Relaxed structures from a DFT study of interstitial H near the interface of amorphous HfO2 on amorphous SiO2

They can include metastable forms and reference structures, such as a clean host or a free molecule. Learned potentials proposed many of the starting structures, and made any amorphous part.

A periodic cell (HHf40O150Si35, charge +2, net moment 1 μB), relaxed in r2SCAN:
226
Lattice="11 0 0 0 11 0 0 0 24.3671" pbc="T T T"
O 7.024 3.574 0.123
Hf 8.026 7.294 0.123
Si 8.04 2.286 0.161
Hf 3.231 10.664 0.23
O 0.75 8.563 0.447
O 1.178 3.231 0.595
O 7.086 1.129 0.898
Hf 4.326 7.515 0.929
O 9.354 2.73 1.056
Hf 10.583 4.628 1.096
Hf 10.777 10.169 1.204
O 1.52 0.194 1.321
O 8.72 5.668 1.31
O 6.237 8 1.296
O 9.029 8.613 1.462
Hf 7.305 9.983 1.522
O 3.914 0.783 1.868
O 3.325 9.157 1.923
O 9.133 0.08 2.018
Hf 2.199 2.065 2.073
O 0.593 5.912 2.325
O 4.171 3.237 2.372
Hf 5.686 1.854 2.518
O 3.424 6.606 2.506
O 7.42 2.882 2.888
O 5.795 10.704 2.867
Hf 7.804 4.852 2.996
O 0.279 9.078 2.966
O 0.296 1.635 3.064
Hf 9.309 1.855 3.091
O 9.818 4.117 3.209
Hf 1.73 7.631 3.277
O 1.784 3.655 3.442
O 5.883 5.405 3.401
O 7.634 9.212 3.434
Hf 9.439 8.32 3.535
Hf 3.687 10.433 3.487
Hf 3.876 4.84 3.566
O 2.603 1.038 3.985
O 8.31 6.645 3.97
Hf 0.347 5.05 4.271
O 8.245 0.582 4.386
O 5.564 1.668 4.49
O 10.992 7.124 4.541
O 2.802 8.795 4.543
O 2.284 5.961 4.671
Hf 6.627 10.281 4.82
Hf 1.102 1.914 5.047
O 9.985 2.325 5.197
O 3.804 3.705 5.307
O 7.588 4.484 5.251
Hf 6.766 6.494 5.319
O 5.867 8.296 5.3
O 4.599 10.504 5.302
O 9.34 8.951 5.491
O 0.298 0.154 5.775
O 1.236 3.859 5.833
O 4.891 5.75 5.844
H 5.15 4.809 5.924
O 10.145 5.301 5.982
Hf 4.475 1.945 6.148
Hf 9.21 0.367 6.152
Hf 4.047 8.715 6.311
Hf 8.957 3.677 6.438
Hf 9.982 7.286 6.489
Hf 2.792 5.194 6.62
O 2.46 1.646 6.653
O 7.286 10.685 6.686
O 7.941 6.773 6.94
O 8.385 1.88 7.179
O 0.642 8.129 7.187
O 3.199 7.108 7.302
O 2.833 9.946 7.425
Hf 0.842 10.144 7.41
O 5.86 2.877 7.457
O 4.927 0.59 7.628
O 0.134 3.161 7.773
O 1.252 5.598 7.917
O 9.809 10.379 7.853
O 3.396 3.82 8.032
O 5.131 8.817 7.998
Hf 6.803 1.03 8.267
O 8.843 4.351 8.341
O 5.694 5.799 8.431
Hf 1.925 2.321 8.544
O 0.875 0.598 8.827
Hf 7.725 6.068 8.932
O 9.777 6.668 8.922
Hf 1.8 7.409 8.897
Hf 10.799 4.72 9.116
Hf 4.113 10.458 9.117
Hf 5.176 3.931 9.152
Hf 4.91 7.459 9.447
O 3.398 1.399 9.572
O 0.487 8.966 9.591
O 6.169 10.514 9.639
O 8.477 1.17 9.675
O 3.199 8.683 9.653
O 6.97 7.667 9.832
Hf 10.101 10.903 9.843
O 3.371 6.182 9.947
O 6.03 2.221 10.021
O 1.357 3.575 10.213
O 6.983 4.587 10.173
O 0.851 6.204 10.406
Hf 8.004 2.912 10.677
O 9.089 9.342 10.695
O 9.841 3.779 10.784
Hf 10.371 7.693 10.803
O 4.031 3.822 10.934
Hf 7.097 9.413 11.056
O 10.768 0.987 11.293
O 5.12 8.447 11.324
O 3.977 10.736 11.353
Hf 4.183 1.836 11.484
Hf 2.542 5.159 11.471
O 8.881 6.646 11.713
Hf 0.255 2.75 11.897
O 7.336 10.958 12.22
Si 4.207 9.419 12.279
O 2.367 2.049 12.363
O 7.904 2.482 12.546
O 0.364 7.799 12.468
O 5.462 1.695 12.938
O 1.028 4.473 12.944
O 7.23 8.212 12.947
O 3.496 5.982 12.995
O 2.896 8.81 12.98
Si 7.008 1.245 13.137
Si 8.346 7.008 13.185
O 5.237 9.784 13.501
O 0.327 2.108 13.804
Si 1.821 1.538 13.864
O 1.857 10.956 13.889
O 7.667 5.802 14.002
Si 0.039 7.607 14.037
O 9.427 7.73 14.148
O 9.673 4.228 14.224
Si 6.204 8.687 14.193
Si 2.199 9.46 14.316
Si 0.262 4.627 14.441
Si 4.319 6.082 14.387
O 5.383 7.336 14.465
O 5.032 4.63 14.587
O 7.383 0.938 14.668
O 0.469 6.208 14.678
O 0.847 8.755 14.811
O 2.829 2.156 14.93
Si 8.383 4.79 15.067
O 7.158 9.379 15.298
O 3.255 9.416 15.517
O 7.218 3.83 15.686
O 0.726 3.956 15.83
O 3.455 6.327 15.752
Si 7.774 10.844 15.776
Si 5.604 3.925 15.944
O 9.359 10.962 16.124
O 4.983 2.457 16.274
O 9.067 5.551 16.314
Si 3.428 2.029 16.432
O 0.394 1.492 16.844
O 3.109 0.57 17.02
Si 3.408 9.992 17.013
Si 0.942 3.018 17.131
O 7.114 0.2 17.196
O 5.07 4.84 17.191
Si 4.156 6.193 17.22
Si 10.083 0.692 17.396
O 2.548 3.017 17.37
O 4.939 9.896 17.391
O 5.226 7.359 17.558
Si 8.91 5.753 17.903
O 2.522 9.105 18.019
O 9.211 1.835 18.178
O 7.575 6.546 18.186
Si 6.217 10.34 18.201
O 3.018 6.435 18.351
O 10.176 6.59 18.435
O 0.195 3.518 18.484
O 10.389 10.577 18.538
O 8.726 4.353 18.675
Si 6.393 7.463 18.672
O 6.931 8.984 18.717
Si 9.703 3.132 19.021
Si 2.609 7.859 19.055
O 5.901 0.243 19.491
O 1.175 7.673 19.711
Si 10.641 7.252 19.824
Si 9.871 10.209 20.033
O 5.899 6.973 20.14
O 3.655 8.286 20.238
O 9.811 8.602 20.187
O 8.41 10.818 20.354
O 9.621 2.888 20.638
Si 6.976 0.491 20.662
O 7.138 2.08 20.827
O 10.427 6.159 21.02
Si 4.72 7.457 21.137
O 10.913 10.864 21.103
Si 8.326 2.836 21.61
O 3.915 6.202 21.767
O 6.354 10.887 22.02
O 7.782 4.292 22.064
O 5.41 8.404 22.29
O 1.032 7.439 22.507
Si 0.403 0.266 22.571
O 0.947 1.809 22.613
Si 10.653 6.522 22.582
O 5.171 4.129 22.744
O 2.567 4.037 22.807
Si 3.85 5.059 22.92
O 1.712 10.214 22.937
O 8.566 2.008 23.015
Si 6.104 9.677 23.02
O 9.411 7.37 23.14
Si 6.656 4.548 23.208
Si 1.924 2.738 23.528
Si 1.596 8.576 23.461
O 10.822 5.286 23.635
O 6.704 6.079 23.661
O 7.471 9.291 23.834
O 10.389 10.916 23.756
O 3.168 8.526 23.862
O 3.021 1.712 24.154
O 3.893 5.833 24.34
O 5.18 10.222 24.261

A periodic cell (HHf40O150Si35, net moment 1 μB), relaxed in r2SCAN:
226
Lattice="11 0 0 0 11 0 0 0 24.3671" pbc="T T T"
O 7.043 3.677 0.076
Si 8 2.356 0.183
Hf 8.056 7.339 0.156
Hf 3.328 10.758 0.214
O 1.236 3.253 0.56
O 0.812 8.727 0.566
O 7.026 1.234 0.908
Hf 4.342 7.597 0.9
O 9.322 2.779 1.068
Hf 10.619 4.603 1.138
O 6.258 7.997 1.23
O 1.65 0.271 1.256
O 9.045 8.702 1.407
Hf 10.834 10.396 1.375
O 8.757 5.795 1.452
Hf 7.264 10.073 1.478
O 3.994 0.883 1.862
O 3.446 9.271 1.875
O 9.019 0.129 1.982
Hf 2.245 2.1 2.072
O 0.661 5.869 2.28
O 4.16 3.366 2.507
O 3.452 6.698 2.471
Hf 5.655 1.946 2.691
O 0.179 1.389 2.909
O 7.389 2.981 2.938
O 5.838 10.793 2.937
O 0.215 9.138 3.003
Hf 9.251 1.863 3.103
O 9.847 4.097 3.205
Hf 7.932 4.927 3.176
Hf 1.639 7.633 3.216
O 7.54 9.13 3.3
O 1.536 3.463 3.408
Hf 9.343 8.29 3.416
Hf 3.733 10.446 3.501
O 5.99 5.447 3.605
Hf 3.999 5.074 3.667
O 2.558 1.001 3.923
Hf 0.388 4.991 4.322
O 8.341 6.66 4.274
O 8.182 0.58 4.365
O 10.915 7.11 4.41
O 2.767 8.753 4.464
O 5.359 1.719 4.63
O 2.188 5.982 4.584
Hf 6.681 10.082 4.856
Hf 1.127 1.966 4.988
O 10.016 2.294 5.168
O 4.692 10.182 5.227
O 3.815 3.865 5.299
O 7.802 4.39 5.32
O 9.255 9.086 5.322
O 6.148 8.162 5.449
O 4.489 6.278 5.546
Hf 6.573 6.186 5.595
O 0.295 0.143 5.691
O 1.252 3.87 5.82
O 10.211 5.318 6.042
Hf 9.208 0.331 6.078
Hf 4.14 8.355 6.131
Hf 9.826 7.297 6.235
Hf 4.432 2.208 6.327
H 6.062 4.282 6.481
O 2.423 1.647 6.617
Hf 9.157 3.602 6.583
Hf 2.739 5.158 6.581
O 7.297 10.644 6.706
O 8.024 6.723 7.035
O 8.373 1.837 7.141
O 0.459 8.03 7.143
Hf 0.83 10.07 7.249
O 2.784 9.74 7.339
O 3.125 7.031 7.421
O 4.892 0.596 7.54
O 5.915 2.938 7.581
O 9.796 10.307 7.768
O 3.421 3.7 7.941
O 5.075 8.742 7.907
O 10.983 3.058 7.997
O 1.256 5.495 8.044
Hf 6.781 0.973 8.224
O 5.767 5.797 8.217
Hf 1.819 2.259 8.503
O 8.78 4.247 8.482
O 0.876 0.476 8.693
Hf 1.678 7.4 8.811
Hf 4.019 10.348 8.939
Hf 7.763 6.031 8.955
Hf 10.804 4.642 9.242
O 9.769 6.506 9.246
Hf 5.08 4.048 9.275
Hf 4.902 7.387 9.374
O 3.313 1.283 9.5
O 8.427 1.12 9.645
O 0.422 8.939 9.584
O 6.098 10.453 9.585
O 3.172 8.509 9.663
Hf 10.087 10.806 9.735
O 6.95 7.618 9.824
O 3.729 5.825 9.945
O 5.949 2.217 10.032
O 6.875 4.628 10.226
O 1.375 3.536 10.269
O 1.033 6.264 10.51
Hf 7.963 2.915 10.58
O 9.057 9.283 10.666
O 9.828 3.708 10.894
Hf 10.394 7.68 10.895
O 3.977 3.66 11.032
Hf 7.052 9.369 11
O 10.82 0.905 11.152
O 5.121 8.34 11.31
O 3.895 10.593 11.261
Hf 4.184 1.677 11.384
Hf 2.562 5.078 11.47
Hf 0.261 2.622 11.892
O 8.967 6.645 11.915
Si 4.175 9.319 12.213
O 7.328 10.902 12.178
O 2.358 1.889 12.333
O 7.835 2.446 12.447
O 0.343 7.93 12.576
O 5.412 1.576 12.906
O 1.025 4.363 12.967
O 3.467 5.926 13.011
O 7.254 8.224 12.995
O 2.915 8.708 13.016
Si 6.977 1.201 13.059
Si 8.387 7.069 13.338
O 5.202 9.758 13.425
Si 1.84 1.442 13.839
O 0.315 1.935 13.78
O 1.957 10.871 14.007
Si 0.05 7.634 14.126
O 7.701 5.877 14.181
Si 6.154 8.686 14.163
O 9.641 4.173 14.252
O 9.447 7.817 14.32
Si 0.236 4.584 14.418
Si 4.31 6.057 14.376
O 5.349 7.324 14.423
Si 2.296 9.363 14.379
O 7.408 0.934 14.595
O 5.059 4.628 14.6
O 0.423 6.165 14.643
O 2.796 2.182 14.889
O 0.965 8.666 14.954
Si 8.402 4.767 15.142
O 7.033 9.399 15.321
O 3.391 9.32 15.565
O 7.218 3.816 15.744
O 0.704 3.906 15.807
O 3.456 6.302 15.751
Si 7.653 10.87 15.763
Si 5.6 3.922 15.963
O 9.208 10.925 16.248
O 4.944 2.466 16.272
Si 3.392 2.02 16.381
O 9.147 5.442 16.406
O 0.304 1.459 16.849
O 3.088 0.535 16.912
Si 3.359 9.963 17.045
O 6.846 0.3 17.089
Si 0.891 2.975 17.109
O 5.068 4.838 17.214
Si 4.194 6.218 17.201
O 2.495 2.952 17.363
O 5.305 7.37 17.448
Si 10.005 0.679 17.453
O 4.774 9.857 17.728
Si 8.941 5.736 17.973
O 2.365 9.105 17.984
O 9.145 1.834 18.233
O 7.623 6.58 18.177
Si 6.17 10.392 18.219
O 3.085 6.499 18.349
O 0.155 3.501 18.462
O 10.205 6.569 18.511
Si 6.441 7.537 18.588
O 7.014 9.053 18.572
O 10.374 10.6 18.609
O 8.71 4.365 18.788
Si 9.688 3.124 19.064
Si 2.599 7.898 19.051
O 5.957 0.278 19.531
O 1.215 7.629 19.773
Si 10.674 7.243 19.894
O 5.91 7.11 20.062
Si 9.887 10.214 20.111
O 3.658 8.385 20.193
O 9.858 8.604 20.235
O 8.413 10.784 20.434
Si 7.012 0.529 20.709
O 9.681 2.872 20.678
O 7.201 2.117 20.814
O 10.482 6.166 21.097
Si 4.732 7.553 21.084
O 10.903 10.893 21.18
Si 8.369 2.865 21.638
O 3.944 6.278 21.693
O 7.832 4.337 22.02
O 6.342 10.98 22.063
O 5.421 8.494 22.233
Si 0.428 0.329 22.636
O 0.994 1.866 22.594
O 1.04 7.5 22.628
O 5.214 4.223 22.661
Si 10.677 6.563 22.66
O 2.607 4.107 22.764
Si 3.886 5.14 22.864
O 1.732 10.279 22.949
O 8.556 2.043 23.04
Si 6.15 9.716 23.016
Si 6.698 4.627 23.155
O 9.433 7.426 23.155
Si 1.993 2.791 23.497
Si 1.599 8.677 23.548
O 6.77 6.158 23.575
O 10.806 5.308 23.683
O 3.197 8.614 23.843
O 7.522 9.322 23.785
O 10.448 0.029 23.855
O 3.131 1.777 24.059
O 3.932 5.919 24.272
O 5.282 10.227 24.309

A periodic cell (HHf40O150Si35, net moment 1 μB), relaxed in r2SCAN:
226
Lattice="11 0 0 0 11 0 0 0 24.3671" pbc="T T T"
O 7.039 3.689 0.089
Si 8 2.375 0.201
Hf 8.076 7.352 0.183
Hf 3.335 10.787 0.192
O 1.234 3.27 0.57
O 0.851 8.727 0.593
Hf 4.387 7.668 0.807
O 7.03 1.258 0.939
O 9.312 2.798 1.1
O 1.649 0.283 1.238
Hf 10.612 4.609 1.162
O 6.293 8.033 1.221
O 9.074 8.719 1.414
Hf 10.829 10.403 1.388
O 8.765 5.821 1.516
Hf 7.27 10.08 1.488
O 3.475 9.313 1.819
O 4.006 0.926 1.853
O 9.018 0.133 1.995
Hf 2.247 2.093 2.056
O 0.692 5.865 2.255
O 3.52 6.762 2.381
O 4.233 3.452 2.519
Hf 5.661 1.98 2.715
O 0.16 1.382 2.911
O 5.836 10.79 2.935
O 7.388 3.026 2.999
O 0.224 9.153 3.013
Hf 9.219 1.866 3.125
Hf 1.636 7.622 3.143
O 9.87 4.091 3.268
Hf 7.987 4.968 3.262
O 7.541 9.105 3.298
O 1.606 3.418 3.439
Hf 9.362 8.3 3.439
Hf 3.744 10.442 3.48
Hf 4.134 5.247 3.584
O 6.085 5.592 3.617
O 2.536 0.967 3.896
O 8.14 0.564 4.362
Hf 0.47 4.997 4.356
O 8.427 6.665 4.379
O 10.974 7.104 4.393
O 2.8 8.722 4.404
O 2.304 5.963 4.464
O 5.32 1.718 4.64
H 3.026 3.392 4.566
Hf 6.669 10.061 4.848
Hf 1.048 1.87 4.965
O 3.724 3.79 5.14
O 9.953 2.225 5.178
O 4.679 10.171 5.223
O 9.265 9.089 5.327
O 6.128 8.136 5.439
O 7.662 4.408 5.467
O 4.529 6.164 5.561
O 0.267 0.075 5.697
O 1.256 3.731 5.817
Hf 6.589 6.2 5.75
O 10.169 5.25 6.037
Hf 9.182 0.28 6.081
Hf 4.117 8.344 6.108
Hf 9.868 7.25 6.2
Hf 4.434 2.119 6.393
Hf 2.637 5.194 6.51
O 2.413 1.559 6.592
Hf 9.12 3.569 6.598
O 7.275 10.609 6.703
O 8.085 6.805 7.089
O 8.368 1.79 7.166
O 0.451 8.022 7.156
O 2.775 9.71 7.342
Hf 0.815 10.054 7.289
O 3.071 7.04 7.351
O 4.894 0.521 7.525
O 5.915 2.864 7.559
O 9.78 10.302 7.792
O 3.432 3.629 7.856
O 5.07 8.698 7.885
O 10.962 3.031 8.007
O 5.857 5.774 8.044
O 1.257 5.464 8.088
Hf 6.781 0.952 8.236
Hf 1.818 2.255 8.446
O 8.774 4.221 8.498
O 0.863 0.476 8.713
Hf 1.678 7.38 8.797
Hf 4.01 10.306 8.944
Hf 7.804 6.027 8.961
Hf 5.092 4.003 9.182
Hf 10.807 4.608 9.254
O 9.789 6.467 9.304
Hf 4.926 7.353 9.352
O 3.31 1.248 9.462
O 0.44 8.929 9.581
O 6.089 10.415 9.588
O 8.422 1.115 9.663
O 3.197 8.454 9.654
O 6.947 7.582 9.835
Hf 10.075 10.808 9.754
O 3.778 5.771 9.86
O 5.954 2.19 10.009
O 6.84 4.627 10.183
O 1.377 3.514 10.267
O 1.082 6.274 10.537
Hf 7.951 2.921 10.569
O 9.06 9.258 10.66
O 9.825 3.683 10.908
Hf 10.427 7.678 10.912
O 3.985 3.628 10.96
Hf 7.058 9.347 11.006
O 10.812 0.875 11.191
O 3.874 10.56 11.242
Hf 4.176 1.655 11.345
O 5.123 8.311 11.301
Hf 2.587 5.049 11.429
Hf 0.271 2.603 11.892
O 9.01 6.642 11.951
Si 4.177 9.295 12.202
O 7.34 10.897 12.159
O 2.372 1.879 12.325
O 7.804 2.455 12.435
O 0.349 7.99 12.595
O 5.396 1.547 12.874
Si 6.965 1.194 13.035
O 1.044 4.351 12.953
O 3.498 5.898 12.97
O 7.277 8.223 12.998
O 2.937 8.685 13.037
Si 8.416 7.078 13.363
O 5.218 9.75 13.397
Si 1.864 1.437 13.836
O 0.338 1.925 13.785
O 1.998 10.866 14.012
Si 0.068 7.655 14.139
O 9.655 4.176 14.245
O 7.723 5.892 14.208
Si 6.162 8.681 14.151
Si 4.324 6.045 14.345
O 9.466 7.835 14.35
Si 0.253 4.588 14.4
O 5.356 7.317 14.393
Si 2.327 9.359 14.396
O 7.396 0.931 14.572
O 5.078 4.622 14.586
O 0.44 6.171 14.614
O 2.812 2.192 14.884
O 0.997 8.666 14.98
Si 8.423 4.765 15.148
O 7.026 9.399 15.316
O 3.424 9.323 15.584
O 7.232 3.818 15.747
O 3.466 6.301 15.718
O 0.715 3.918 15.796
Si 7.629 10.879 15.753
Si 5.613 3.932 15.959
O 4.946 2.485 16.283
O 9.175 10.944 16.265
Si 3.394 2.034 16.38
O 9.178 5.422 16.417
O 0.283 1.476 16.846
O 3.094 0.546 16.906
O 6.788 0.318 17.054
Si 0.883 2.988 17.102
Si 3.355 9.974 17.062
O 5.083 4.864 17.199
Si 4.208 6.243 17.168
O 2.487 2.955 17.362
O 5.322 7.398 17.399
Si 9.988 0.698 17.459
O 4.743 9.865 17.802
Si 8.949 5.746 17.974
O 2.34 9.121 17.986
O 7.635 6.606 18.14
O 9.132 1.851 18.249
Si 6.159 10.416 18.216
O 3.108 6.53 18.322
O 0.144 3.519 18.453
O 10.208 6.581 18.522
Si 6.452 7.566 18.547
O 7.026 9.084 18.538
O 10.37 10.618 18.611
O 8.702 4.388 18.807
Si 2.603 7.912 19.045
Si 9.682 3.144 19.073
O 5.981 0.315 19.523
O 1.234 7.607 19.78
Si 10.687 7.247 19.904
O 5.918 7.142 20.021
Si 9.893 10.228 20.115
O 3.661 8.404 20.189
O 9.887 8.62 20.244
O 8.415 10.784 20.443
Si 7.023 0.544 20.713
O 9.685 2.895 20.689
O 7.213 2.13 20.839
O 10.482 6.174 21.109
Si 4.746 7.564 21.059
O 10.896 10.925 21.184
O 3.963 6.275 21.648
Si 8.379 2.886 21.657
O 7.836 4.356 22.039
O 6.337 10.981 22.053
O 5.446 8.479 22.231
Si 0.411 0.352 22.647
O 0.976 1.891 22.61
O 1.03 7.514 22.64
O 5.218 4.24 22.668
Si 10.67 6.571 22.672
O 2.602 4.131 22.761
Si 3.889 5.161 22.841
Si 6.172 9.714 23.007
O 1.711 10.304 22.954
O 8.569 2.066 23.062
Si 6.699 4.644 23.173
O 9.429 7.443 23.159
Si 1.984 2.82 23.499
Si 1.595 8.698 23.547
O 6.778 6.171 23.61
O 10.784 5.318 23.702
O 3.202 8.658 23.783
O 7.543 9.34 23.783
O 10.435 0.032 23.866
O 3.127 1.808 24.056
O 3.933 5.971 24.228
O 5.285 10.211 24.295

A periodic cell (HHf40O150Si35, net moment 1 μB), relaxed in r2SCAN:
226
Lattice="11 0 0 0 11 0 0 0 24.3671" pbc="T T T"
O 7.089 3.63 0.098
Si 8.102 2.347 0.18
Hf 8.069 7.334 0.165
Hf 3.283 10.774 0.252
O 0.867 8.632 0.484
O 1.252 3.294 0.574
O 7.148 1.192 0.906
Hf 4.374 7.613 0.903
O 9.422 2.782 1.053
Hf 10.613 4.689 1.131
Hf 10.86 10.245 1.214
O 6.292 8.06 1.254
O 1.577 0.304 1.359
O 8.787 5.778 1.373
O 9.086 8.711 1.417
Hf 7.353 10.066 1.49
O 3.968 0.907 1.88
O 3.418 9.283 1.854
O 9.24 0.182 2.006
Hf 2.336 2.269 2.117
O 0.615 6.011 2.277
O 4.365 3.336 2.465
O 3.451 6.734 2.465
Hf 5.782 1.926 2.576
O 5.805 10.718 2.828
O 7.525 2.946 2.917
O 0.289 9.162 2.978
O 0.454 1.841 3.138
Hf 9.386 1.923 3.112
O 2.058 3.962 3.207
O 9.933 4.13 3.197
Hf 7.905 4.945 3.156
Hf 1.688 7.665 3.244
O 5.933 5.519 3.407
O 7.658 9.264 3.35
Hf 9.433 8.364 3.489
Hf 3.711 10.499 3.466
Hf 3.907 5.068 3.599
O 2.779 1.214 4.112
O 8.382 6.724 4.174
O 8.296 0.602 4.348
Hf 0.453 5.063 4.267
O 5.689 1.598 4.525
O 10.959 7.144 4.479
O 2.823 8.846 4.458
O 2.223 6.097 4.651
Hf 6.648 10.283 4.784
Hf 1.111 1.92 5.135
O 10.008 2.295 5.223
O 7.555 4.438 5.322
Hf 6.582 6.378 5.319
O 5.996 8.362 5.258
O 4.6 10.466 5.288
O 4.128 3.741 5.435
O 9.363 9.061 5.418
O 4.518 6.244 5.551
O 1.402 3.86 5.679
H 5.031 3.985 5.714
O 0.328 0.129 5.777
O 10.178 5.25 5.955
Hf 9.224 0.338 6.126
Hf 4.412 1.609 6.082
Hf 4.106 8.416 6.169
Hf 9.858 7.256 6.307
Hf 8.978 3.639 6.451
Hf 2.772 5.176 6.64
O 2.458 1.615 6.709
O 7.305 10.648 6.658
O 7.922 6.732 6.94
O 8.342 1.846 7.149
O 0.481 8.008 7.207
O 2.812 9.767 7.31
O 5.743 2.7 7.433
Hf 0.845 10.017 7.352
O 3.142 7.043 7.458
O 4.928 0.414 7.575
O 9.807 10.351 7.831
O 5.087 8.694 7.927
O 0.066 3.009 7.963
O 1.196 5.521 7.962
O 3.292 3.818 8.079
Hf 6.788 0.941 8.238
O 5.61 5.687 8.296
O 8.796 4.26 8.351
Hf 1.845 2.257 8.578
O 0.958 0.408 8.815
Hf 7.674 5.985 8.858
Hf 1.706 7.32 8.937
Hf 4.027 10.336 9.024
Hf 5.115 3.811 9.078
O 9.668 6.511 9.13
Hf 10.762 4.619 9.155
Hf 4.831 7.348 9.371
O 3.423 1.326 9.512
O 8.45 1.071 9.644
O 0.405 8.868 9.626
O 6.103 10.399 9.603
O 3.139 8.606 9.652
O 6.886 7.532 9.828
Hf 10.106 10.77 9.802
O 6.006 2.12 9.994
O 3.326 6.108 9.996
O 6.905 4.503 10.103
O 1.344 3.507 10.294
O 0.821 6.134 10.492
Hf 7.977 2.845 10.589
O 9.021 9.244 10.661
O 9.8 3.708 10.832
O 4.014 3.728 10.911
Hf 10.294 7.591 10.859
Hf 7.026 9.309 11.002
O 10.775 0.917 11.216
O 5.069 8.346 11.309
O 3.895 10.643 11.308
Hf 4.165 1.739 11.414
Hf 2.51 5.047 11.458
Hf 0.207 2.656 11.907
O 8.879 6.594 11.912
Si 4.15 9.336 12.229
O 7.282 10.86 12.173
O 2.354 1.969 12.345
O 7.876 2.397 12.462
O 0.296 7.864 12.521
O 5.428 1.617 12.897
O 0.969 4.384 12.973
O 3.434 5.872 13.021
O 7.197 8.196 13.003
O 2.877 8.714 13.005
Si 6.976 1.17 13.052
Si 8.333 7.043 13.339
O 5.164 9.749 13.459
Si 1.834 1.48 13.845
O 0.306 1.947 13.795
O 2 10.908 13.979
Si 0.011 7.64 14.082
O 7.659 5.865 14.209
Si 6.114 8.665 14.181
O 9.62 4.18 14.255
O 9.407 7.813 14.284
Si 0.209 4.615 14.429
Si 4.274 6.025 14.382
O 5.3 7.306 14.434
Si 2.262 9.386 14.361
O 7.382 0.899 14.59
O 5.043 4.606 14.616
O 0.397 6.195 14.661
O 2.791 2.211 14.9
O 0.894 8.724 14.882
Si 8.378 4.754 15.153
O 7.012 9.371 15.332
O 3.328 9.302 15.572
O 7.205 3.793 15.759
O 0.698 3.934 15.808
O 3.427 6.268 15.765
Si 7.643 10.843 15.759
Si 5.588 3.908 15.98
O 9.204 10.924 16.224
O 4.932 2.454 16.301
Si 3.375 2.02 16.393
O 9.135 5.427 16.409
O 0.288 1.482 16.822
O 3.051 0.531 16.903
Si 3.336 9.96 17.046
O 6.856 0.29 17.089
Si 0.88 2.993 17.101
O 5.069 4.835 17.227
Si 4.181 6.207 17.207
Si 9.997 0.69 17.422
O 2.48 2.955 17.373
O 5.278 7.378 17.443
O 4.763 9.881 17.714
Si 8.92 5.737 17.969
O 2.369 9.101 18.009
O 9.14 1.839 18.22
O 7.597 6.577 18.152
Si 6.164 10.395 18.218
O 3.085 6.485 18.367
O 0.142 3.518 18.451
O 10.178 6.585 18.494
Si 6.421 7.534 18.579
O 6.994 9.05 18.577
O 10.381 10.603 18.564
O 8.693 4.371 18.794
Si 9.679 3.132 19.053
Si 2.599 7.885 19.066
O 5.978 0.288 19.53
O 1.204 7.607 19.758
Si 10.658 7.251 19.876
O 5.903 7.098 20.053
Si 9.917 10.233 20.075
O 3.647 8.366 20.223
O 9.866 8.627 20.217
O 8.456 10.821 20.421
Si 7.041 0.541 20.7
O 9.695 2.884 20.666
O 7.217 2.131 20.822
O 10.436 6.182 21.078
Si 4.748 7.548 21.098
O 10.982 10.908 21.103
Si 8.394 2.874 21.638
O 3.983 6.267 21.725
O 7.851 4.337 22.052
O 6.385 10.987 22.054
O 5.463 8.497 22.226
O 1.056 7.515 22.526
Si 0.467 0.326 22.577
O 1.012 1.868 22.601
Si 10.686 6.581 22.632
O 5.234 4.201 22.715
O 2.63 4.106 22.779
Si 3.912 5.133 22.897
O 1.771 10.282 22.941
O 8.621 2.043 23.029
Si 6.148 9.742 23.02
Si 6.721 4.605 23.197
O 9.454 7.446 23.169
Si 1.989 2.807 23.521
Si 1.665 8.643 23.469
O 10.862 5.334 23.648
O 6.776 6.139 23.621
O 10.446 10.963 23.745
O 3.244 8.588 23.809
O 7.518 9.349 23.807
O 3.115 1.792 24.108
O 3.956 5.919 24.303
O 5.227 10.278 24.258
